Relaxed crystal structures

TaV2 (Fd-3m), relaxed in PBEsol:
{"group": "Fd-3m", "origin": 2, "cell": {"a": 7.051}, "sites": [["Ta", "8a", 0.125, 0.125, 0.125], ["V", "16d", 0.5, 0.5, 0.5]]}
